Relaxed surfaces of Zr5As2Te4 (C2/m)

Miller indices refer to the conventional cell with roughly a = 20.7 Å, b = 3.9 Å, c = 6.7 Å, beta = 96.2°. A slab's termination, or an adsorbate's site, needn't be the most stable one. Unless it was free, the lattice is the bulk crystal's, which may come from another functional.

A (20-1) slab (4 As, 8 Te and 10 Zr atoms), relaxed in r2SCAN+rVV10:
22
Lattice="3.9398 0 0 1.9699 11.5013 0 0 0 24.9162" pbc="T T F"
Te 3.94 10.506 7.367
As 3.94 6.578 7.83
Te 3.94 2.733 8.081
Zr 1.97 8.361 8.118
Zr 1.97 4.884 8.552
Zr 3.94 0.031 9.294
Zr 3.94 6.813 10.609
Te 1.97 9.011 10.829
Zr 3.94 3.224 10.999
As 1.97 5.045 11.199
Te 1.97 0.918 11.257
As 3.94 2.993 13.717
Te 3.94 7.12 13.659
Zr 1.97 4.814 13.917
Te 1.97 10.528 14.087
Zr 1.97 1.225 14.307
Zr 1.97 8.006 15.622
Zr 3.94 3.153 16.364
Te 1.97 5.305 16.835
Zr 1.97 11.178 16.798
As 1.97 1.459 17.086
Te 3.94 9.033 17.549

A (511) slab (10 As, 20 Te and 25 Zr atoms, net moment 0.3 μB), relaxed in r2SCAN+rVV10:
55
Lattice="7.98 0 0 3.82 13.5346 0 0 0 26.1901" pbc="T T F"
Te 5.977 0.463 7.46
Te 1.984 0.604 7.464
As 5.983 4.324 7.739
As 1.993 4.473 7.99
Zr 3.957 2.615 8.156
Zr 8.004 2.598 8.181
Te 9.97 8.327 8.178
Te 5.973 8.307 8.284
Zr 4.135 6.083 8.432
Zr 7.844 6.083 8.423
Zr 9.785 11.159 8.362
Te 3.961 11.717 9.977
Te 7.682 11.843 9.973
Zr 7.982 9.005 10.267
Zr 1.896 0.513 10.428
Zr 6.12 0.371 10.458
Zr 5.903 4.165 10.573
As 4.074 2.128 10.679
As 7.906 2.314 10.763
Zr 2.075 3.915 10.77
Te 8.083 6.143 11.21
Te 3.872 6.215 11.189
Te 9.916 9.375 12.446
Te 5.888 9.398 12.456
Zr 3.821 11.59 12.901
Zr 7.949 11.525 12.953
Zr 5.965 6.58 13.095
As 5.903 13.297 13.056
As 9.846 13.398 13.135
Zr 3.98 1.636 13.237
Zr 8.109 1.571 13.29
Te 2.014 3.785 13.744
Te 6.041 3.762 13.734
Te 8.057 6.946 15.001
Te 3.847 7.018 14.98
Zr 9.854 9.245 15.42
As 4.023 10.846 15.427
As 7.855 11.033 15.511
Zr 6.026 8.996 15.617
Zr 5.809 12.79 15.732
Zr 10.033 12.648 15.762
Zr 3.947 4.156 15.923
Te 4.248 1.318 16.217
Te 7.969 1.443 16.213
Zr 2.144 2.001 17.828
Zr 4.085 7.078 17.767
Zr 7.794 7.078 17.758
Te 5.957 4.853 17.906
Te 1.959 4.834 18.013
Zr 7.973 10.546 18.034
Zr 3.925 10.562 18.009
As 9.936 8.688 18.2
As 5.946 8.837 18.451
Te 9.945 12.557 18.727
Te 5.952 12.698 18.73

A (100) slab (4 As, 8 Te and 10 Zr atoms, net moment 1.4 μB), relaxed in r2SCAN+rVV10 with the first 13 atoms held:
22
Lattice="3.9398 0 0 0 6.9397 0 0 0 34.9831" pbc="T T F"
Zr 0 2.132 12.837
Zr 1.97 5.827 12.821
As 1.97 3.444 14.113
As 0 6.838 14.309
Zr 1.97 1.21 15.584
Zr 0 4.455 15.601
Te 0 2.205 17.517
Te 1.97 5.798 17.466
Zr 0 4.541 19.194
Te 1.97 3.285 20.922
Te 0 6.878 20.871
Zr 1.97 0.933 22.804
Zr 0 4.627 22.787
Te 0 6.315 7.347
Zr 1.97 5.853 9.237
Te 1.97 1.151 10.888
Te 0 4.459 10.932
As 0 2.264 24.054
As 1.97 5.644 24.363
Zr 1.97 3.19 25.481
Zr 0 0.149 25.59
Te 1.97 1.152 27.509

A (100) slab (8 As, 16 Te and 20 Zr atoms, net moment 0.3 μB), relaxed in r2SCAN+rVV10:
44
Lattice="6.9397 0 0 0 7.8796 0 0 0 34.9325" pbc="T T F"
Zr 6.926 0 8.038
Te 2.479 0 9.127
Te 5.656 2.113 9.155
Te 2.248 3.94 9.176
Te 5.656 5.766 9.155
Zr 0.044 0 10.997
Zr 3.336 2.054 11.112
Zr 0.106 3.94 11.107
Zr 3.336 5.825 11.112
As 4.628 0 12.347
As 4.662 3.94 12.408
As 1.089 1.948 12.561
As 1.089 5.931 12.561
Zr 2.41 0 13.851
Zr 5.647 1.973 13.869
Zr 2.402 3.94 13.851
Zr 5.647 5.907 13.869
Te 0.064 0 15.729
Te 0.044 3.94 15.733
Te 3.404 1.972 15.784
Te 3.404 5.908 15.784
Zr 5.74 1.951 17.466
Zr 5.74 5.929 17.466
Te 1.138 1.972 19.149
Te 1.138 5.908 19.149
Te 4.478 0 19.203
Te 4.498 3.94 19.2
Zr 2.131 0 21.082
Zr 5.834 1.973 21.063
Zr 2.139 3.94 21.082
Zr 5.834 5.907 21.063
As 3.452 1.948 22.371
As 3.452 5.931 22.371
As 6.819 3.94 22.525
As 6.853 0 22.585
Zr 1.205 2.054 23.821
Zr 4.435 3.94 23.825
Zr 1.205 5.825 23.821
Zr 4.498 0 23.936
Te 2.062 0 25.805
Te 5.825 2.113 25.778
Te 2.293 3.94 25.757
Te 5.825 5.766 25.778
Zr 4.555 0 26.895

A (40-1) slab (6 As, 12 Te and 15 Zr atoms, net moment 1.8 μB), relaxed in r2SCAN+rVV10 with the first 19 atoms held:
33
Lattice="3.9398 0 0 1.9699 16.128 0 0 0 30.1253" pbc="T T F"
Te 1.97 5.536 11.77
Te 3.94 16.048 11.788
Zr 3.94 7.744 12.407
As 1.97 9.458 12.952
Zr 3.94 11.278 13.144
Te 3.94 2.874 13.798
Zr 0 0 13.923
Te 1.97 13.254 14.049
Zr 1.97 4.85 14.703
As 3.94 6.67 14.895
Zr 1.97 8.384 15.44
Te 1.97 0.08 16.058
Te 3.94 10.592 16.077
Zr 3.94 2.288 16.695
As 1.97 4.002 17.24
Zr 3.94 5.822 17.432
Te 1.97 13.545 18.086
Zr 1.97 10.672 18.212
Te 1.97 7.798 18.337
Te 1.97 4.906 7.8
Te 3.94 8.52 9.452
Zr 3.94 5.725 9.567
Zr 1.97 10.428 10.536
As 3.94 12.242 10.494
Zr 1.97 13.805 11.352
Zr 3.94 15.505 18.981
As 3.94 1.208 19.117
Zr 1.97 2.82 19.669
Te 3.94 10.874 20.448
Zr 1.97 13.128 20.809
Zr 3.94 0.469 21.613
As 3.94 14.714 21.683
Te 1.97 2.472 22.501
